Relaxed structures: amorphous Zr58Hf33Al9 oxide

A learned potential made each cell by melting and quenching, and DFT then relaxed it at 0 K.

A cell of the glass, with its volume free (Al4Hf11O68Zr20), relaxed in r2SCAN+rVV10:
103
Lattice="10.8923 0 0 0 10.8923 0 0 0 10.8923" pbc="T T T"
O 10.776 0.671 0.032
O 5.215 4.275 0.308
O 2.361 8.002 0.55
Zr 0.212 7.53 0.8
Zr 9.057 4.922 0.928
O 2.166 10.742 0.853
O 7.983 0.177 1.115
O 7.446 3.111 1.103
Zr 3.674 1.349 1.17
O 0.425 4.918 1.375
O 4.582 6.438 1.509
Hf 4.199 8.419 1.55
O 4.786 10.51 1.622
O 1.549 2.37 1.692
O 7.22 5.65 1.715
O 6.48 8.608 1.821
O 9.527 6.835 1.878
Al 6.543 10.376 1.892
O 4.365 2.789 2.213
Zr 0.686 0.224 2.26
Zr 5.458 4.509 2.311
O 0.042 9.158 2.372
O 9.302 3.928 2.616
Zr 8.164 2.108 2.711
Zr 7.721 7.313 2.731
O 10.175 1.614 2.881
Zr 0.411 3.53 3.007
O 6.922 0.409 3.333
O 4.106 8.142 3.543
O 6.668 3.435 3.598
O 2.051 10.734 3.68
O 4.21 5.064 3.876
O 1.63 4.84 3.959
O 8.357 8.887 3.971
O 6.76 6.722 4.408
O 1.122 7.468 4.386
Hf 10.414 8.727 4.403
O 1.394 2.37 4.636
O 9.542 6.773 4.722
O 8.219 1.909 4.836
O 4.143 2.123 4.842
Hf 2.675 8.773 4.823
O 9.987 10.722 4.767
O 10.331 3.987 4.999
Hf 7.875 10.583 5.01
Zr 3.025 3.792 5.162
Zr 4.882 6.477 5.186
Hf 6.037 2.583 5.299
Zr 0.367 5.74 5.35
Hf 2.224 0.809 5.63
Hf 10.057 2.122 5.73
O 3.724 10.291 5.75
O 6.227 0.613 5.864
O 1.105 9.639 5.882
O 3.407 7.449 6.025
O 5.073 4.443 6.084
Zr 8.034 7.218 6.15
O 6.794 9.196 6.319
O 2.092 5.073 6.512
O 9.708 8.637 6.488
O 0.523 1 6.742
Al 5.198 10.187 6.667
O 8.823 0.328 6.809
Al 10.501 10.335 6.81
O 8.154 5.268 6.891
O 6.039 6.767 6.924
O 2.906 2.264 6.989
O 6.796 2.803 7.193
O 9.505 2.849 7.442
O 10.703 6.127 7.419
Hf 6.336 4.856 7.764
Zr 7.246 0.916 7.882
O 4.659 8.994 7.912
O 5.193 0.561 8.033
O 8.202 7.467 8.268
Hf 1.723 5.759 8.384
Zr 9.562 4.466 8.46
O 10.394 10.053 8.591
Hf 3.83 1.871 8.681
O 0.723 4.033 8.745
O 3.521 6.649 8.667
Zr 10.103 8.015 8.661
Zr 6.299 8.15 8.733
O 4.939 3.566 8.799
O 1.268 7.781 8.838
O 2.525 10.605 8.975
Zr 3.1 8.651 9.199
O 7.418 9.897 9.173
O 7.665 4.317 9.366
O 6.04 6.211 9.384
O 7.912 1.547 9.633
O 2.336 2.001 10.148
Al 1.457 0.401 10.185
O 10.266 6.31 10.162
Hf 6.478 2.945 10.304
O 2.439 5.034 10.285
Zr 9.006 10.708 10.321
O 4.788 8.272 10.399
O 4.96 1.551 10.532
O 9.89 3.604 10.496
Zr 4.341 5.908 10.453
Zr 1.036 3.622 10.749
O 9.904 8.792 10.685

A cell of the glass, with its volume free (Al2Hf12O67Zr20), relaxed in r2SCAN+rVV10:
101
Lattice="10.6904 0 0 0 10.6904 0 0 0 10.6904" pbc="T T T"
O 2.896 2.808 0.037
O 5.624 4.832 0.306
O 6.644 7.302 0.381
O 1.818 0.185 0.528
O 4.568 0.828 0.546
Al 10.2 3.6 0.621
O 1.104 7.742 0.655
Zr 8.237 1.306 0.898
O 10.374 5.404 1.019
O 3.675 6.124 1.12
O 7.312 10.059 1.136
Al 2.074 1.852 1.39
O 6.451 2.329 1.414
Zr 0.333 9.713 1.451
O 9.169 8.141 1.582
O 0.769 2.945 1.777
O 7.616 5.491 1.883
O 8.999 3.09 2.029
Zr 5.602 6.559 2.006
Zr 2.225 7.055 2.249
O 9.378 0.168 2.314
Zr 5.202 0.934 2.559
Zr 9.424 6.197 2.648
O 0.992 0.642 2.826
O 3.254 1.727 2.787
O 4.134 9.814 2.842
O 1.542 8.879 2.942
Zr 8.103 9.193 3.054
O 6.409 8.102 3.202
Zr 7.233 3.834 3.335
O 0.816 6.102 3.316
Zr 10.235 2.066 3.354
O 3.935 7.289 3.392
O 5.664 5.254 3.541
O 5.493 2.647 3.754
O 6.626 10.632 3.812
Zr 2.494 10.515 3.904
O 8.129 2.089 3.96
O 9.299 7.688 4.009
O 2.94 4.454 4.168
O 8.807 4.955 4.197
Hf 5.188 9.215 4.588
O 0.369 3.34 4.662
O 4.34 0.532 4.771
Hf 3.866 2.738 4.85
Hf 4.276 5.916 4.908
Zr 1.142 5.139 5.146
O 8.507 9.616 5.054
O 9.976 1.078 5.289
Hf 7.954 0.783 5.395
O 2.188 1.411 5.391
O 6.981 3.961 5.658
O 5.352 7.462 5.664
O 3.161 9.355 5.74
O 2.514 6.572 5.812
Hf 9.505 8.124 6.036
O 4.487 4.361 6.144
O 10.337 6.18 6.123
Hf 8.559 4.996 6.313
O 0.558 9.108 6.393
Zr 0.56 2.22 6.51
O 6.129 9.899 6.487
O 4.768 1.967 6.693
O 7.866 6.909 6.664
O 1.639 4.052 6.871
Zr 3.394 0.457 6.958
O 9.714 3.496 7.08
O 7.559 1.692 7.159
Zr 2.218 7.985 7.225
Hf 5.844 3.554 7.395
Zr 6.196 7.845 7.479
O 8.911 9.248 7.701
O 10.323 1.131 8.018
O 2.192 1.838 7.955
O 4.096 7.736 8.035
O 7.614 4.395 8.176
Zr 6.478 0.329 8.315
O 2.182 9.878 8.41
Hf 10.649 9.861 8.394
O 0.586 7.769 8.507
O 4.51 0.139 8.639
O 6.029 6.251 8.738
Zr 8.918 2.552 8.772
Zr 2.248 3.734 8.835
O 4.291 4.118 8.881
O 6.039 2.305 9.108
O 6.629 9.1 9.064
O 2.315 5.897 9.21
O 7.956 0.762 9.631
O 0.386 4.166 9.648
Zr 4.199 6.462 9.776
O 8.934 6.83 9.768
Zr 0.335 6.356 9.963
Hf 7.423 5.48 10.134
Hf 3.424 10.144 10.183
O 9.986 9.634 10.309
O 8.504 3.805 10.389
Hf 8.07 8.701 10.468
O 9.931 1.894 10.595
Hf 4.946 2.922 10.616
O 3.905 8.353 10.635

A cell of the glass, with its volume free (Al2Hf12O67Zr20), relaxed in r2SCAN+rVV10:
101
Lattice="10.7827 0 0 0 10.7827 0 0 0 10.7827" pbc="T T T"
O 2.545 6.434 0.278
O 7.184 1.061 0.464
O 2.978 4.012 0.603
Zr 2.335 8.409 0.612
Hf 3.318 2.002 0.695
O 9.988 0.239 0.841
O 1.435 1.673 0.894
Zr 5.274 9.849 0.906
O 10.678 5.717 1.119
O 8.785 2.9 1.496
O 4.277 8.221 1.511
O 0.615 9.049 1.65
Hf 8.55 7.649 1.657
O 3.33 10.755 1.653
Zr 2.107 5.242 1.943
O 6.951 8.751 1.881
O 4.889 2.428 2.115
O 8.05 5.864 2.085
Hf 0.822 0.361 2.212
Zr 6.968 1.849 2.336
O 0.731 3.853 2.47
Hf 9.513 4.578 2.542
O 4.335 5.545 2.466
O 5.83 0.034 2.664
O 2.089 7.23 2.688
O 6.997 3.588 3.339
Hf 4.171 7.373 3.335
O 9.178 8.59 3.326
O 10.432 1.443 3.386
O 2.284 1.636 3.354
Zr 5.08 4.036 3.628
Zr 3.957 0.542 3.673
O 10.495 6.094 3.746
Hf 0.412 8.046 3.706
O 3.74 9.303 3.87
Zr 7.15 9.372 3.935
O 7.746 0.781 4.077
O 2.874 4.34 4.077
O 6.002 7.648 4.218
O 0.954 9.938 4.208
Zr 1.219 3.113 4.257
O 9.844 3.728 4.469
O 4.923 2.194 4.737
Hf 9.329 1.774 5.006
O 3.116 7.245 5.166
O 5.616 10.258 5.187
O 5.125 5.237 5.349
O 8.243 5.778 5.358
O 3.039 0.309 5.577
O 0.32 7.58 5.723
Zr 10.124 5.568 5.814
O 7.807 8.553 5.801
O 0.531 1.965 5.858
Hf 3.89 9.162 5.924
Zr 6.124 1.23 6.038
O 1.236 4.558 6.01
Zr 3.147 5.402 6.049
O 9.674 0.013 6.052
Zr 6.694 6.659 6.104
Hf 1.063 10.747 6.146
O 7.766 2.402 6.202
O 5.003 7.715 6.825
O 9.805 3.829 7.249
O 2.204 9.284 7.151
Zr 8.696 9.576 7.307
O 7.108 10.742 7.414
O 6.944 4.715 7.507
Al 8.147 3.394 7.617
O 3.284 3.948 7.577
Zr 1.032 7.655 7.708
O 5.436 1.826 7.844
O 10.187 6.428 7.814
O 2.715 6.479 7.842
O 4.554 10.073 7.792
O 1.529 0.985 7.861
Zr 0.885 3.054 7.959
O 10.573 9.334 8.051
O 7.079 7.266 8.217
Al 4.33 2.927 8.507
Hf 5.301 8.332 8.728
Zr 2.992 0.014 8.937
O 7.798 2.427 9.072
O 1.156 4.742 9.235
Hf 6.614 0.689 9.273
Zr 6.668 5.453 9.295
O 8.797 10.7 9.326
O 3.027 2.148 9.412
O 10.566 2.44 9.432
O 5.061 4.075 9.595
Zr 3.221 5.269 9.596
O 4.924 6.572 9.639
O 0.83 7.707 9.799
Zr 10.325 5.927 9.915
O 8.486 5.14 9.999
O 3.765 9.014 9.984
O 6.412 9.494 9.956
Zr 10.356 9.562 10.181
O 1.564 10.112 10.212
O 4.727 0.7 10.338
Hf 9.159 1.796 10.607
O 9.205 7.89 10.582

A cell of the glass, with its volume free (Al2Hf11O65Zr20), relaxed in r2SCAN+rVV10:
98
Lattice="10.5673 0 0 0 10.5673 0 0 0 10.5673" pbc="T T T"
O 7.82 4.185 0.1
O 2.919 9.023 0.114
O 5.601 2.789 0.225
O 8.94 10.272 0.217
Hf 8.984 6.224 0.536
Zr 3.348 3.026 0.552
Hf 0.179 3.513 0.634
O 1.947 5.255 0.571
Hf 7.725 2.201 0.654
Hf 0.075 9.338 0.754
Zr 6.053 4.768 1.004
O 9.114 7.984 1.575
O 5.116 9.137 1.592
Zr 7.446 9.396 1.568
Zr 3.355 10.432 1.613
O 1.342 0.136 1.741
O 4.072 4.56 1.752
O 9.959 5.024 1.819
O 7.372 6.013 1.806
O 6.941 0.774 1.99
O 9.449 2.427 1.964
O 1.617 2.926 2.063
O 3.974 1.797 2.256
O 1.314 7.678 2.256
Zr 2.608 6.058 2.373
O 6.941 3.373 2.474
O 9.715 9.949 2.659
Zr 0.026 1.176 3.102
Hf 8.506 4.569 3.275
O 4.258 6.85 3.343
O 7.003 8.408 3.336
O 3.299 9.796 3.512
Zr 5.767 1.875 3.602
Zr 10.402 8.138 3.555
O 9.158 6.501 3.841
Hf 5.007 8.756 3.889
Zr 2.821 2.951 3.965
O 2.214 5.059 4.004
O 4.781 3.724 4.187
O 6.115 10.547 4.379
O 9.786 3.709 4.473
O 1.397 1.592 4.552
O 6.989 5.322 4.56
O 9.372 1.006 4.725
O 3.961 1.447 4.802
O 0.885 9.537 4.824
Hf 4.947 5.546 4.964
Zr 7.692 7.253 4.972
O 7.144 2.329 5.09
O 0.693 7.058 5.179
O 8.982 8.932 5.211
Zr 2.601 0.004 5.444
O 5.697 7.48 5.443
Hf 7.746 0.12 5.565
O 4.117 9.28 5.793
O 2.496 3.539 5.992
Zr 9.655 2.556 6.128
Zr 1.642 5.48 6.094
O 3.546 6.18 6.341
Al 6.623 3.288 6.518
Zr 0.09 8.508 6.568
O 5.59 4.714 6.804
O 8.49 6.882 6.841
O 6.846 9.343 6.884
O 0.216 4.168 7.012
Al 5.183 8.695 7.02
O 8.437 1.143 7.138
O 8.22 3.835 7.104
O 1.775 9.389 7.219
O 5.78 2.003 7.286
O 3.035 1.144 7.624
O 0.34 1.668 7.566
O 0.432 6.689 7.65
Hf 2.013 2.896 7.891
Hf 9.306 5.324 7.918
O 5.647 7.365 8.127
O 9.349 9.246 8.051
O 2.305 4.981 8.173
Hf 4.34 5.483 8.25
Zr 7.674 8.156 8.419
O 4.658 9.671 8.61
Zr 9.415 0.699 8.9
Zr 2.535 10.192 8.903
Zr 5.271 1.533 9.033
O 4.029 3.447 8.984
O 3.226 7.203 8.982
O 8.154 6.389 9.263
Zr 1.454 6.383 9.51
O 7.187 1.084 9.568
O 10.289 5.009 9.723
O 0.679 10.394 9.651
O 1.639 2.837 9.932
O 9.529 2.322 10.046
Zr 4.794 8.121 10.106
O 5.113 6.019 10.213
O 3.58 0.993 10.339
O 0.061 7.585 10.264
O 6.856 8.569 10.285
